Relaxed surfaces of SbNaCs2 (P63/mmc)

Miller indices refer to the conventional cell with roughly a = 5.7 Å, c = 12.8 Å. A slab's termination, or an adsorbate's site, needn't be the most stable one. Unless it was free, the lattice is the bulk crystal's, which may come from another functional.

A (0001) slab (4 Cs, 2 Na and 2 Sb atoms), relaxed in r2SCAN+rVV10:
8
Lattice="5.6432 0 0 -2.8216 4.8872 0 0 0 26.4189" pbc="T T F"
Cs 0 3.258 7.912
Na 0 0 10.041
Sb 2.822 1.629 10.044
Cs 0 3.258 12.114
Cs 2.822 1.629 14.305
Na 0 0 16.378
Sb 0 3.258 16.375
Cs 2.822 1.629 18.507

A (0001) slab (8 Cs, 4 Na and 4 Sb atoms), relaxed in r2SCAN+rVV10 with the first 8 atoms held:
16
Lattice="5.6432 0 0 -2.8216 4.8872 0 0 0 38.5144" pbc="T T F"
Cs 2.822 1.629 14.238
Na 0 0 16.233
Sb 0 3.258 16.233
Cs 2.822 1.629 18.229
Cs 0 3.258 20.285
Na 0 0 22.281
Sb 2.822 1.629 22.281
Cs 0 3.258 24.277
Cs 0 3.258 7.863
Na 0 0 9.988
Sb 2.822 1.629 9.991
Cs 0 3.258 12.048
Cs 2.822 1.629 26.466
Na 0 0 28.527
Sb 0 3.258 28.523
Cs 2.822 1.629 30.651
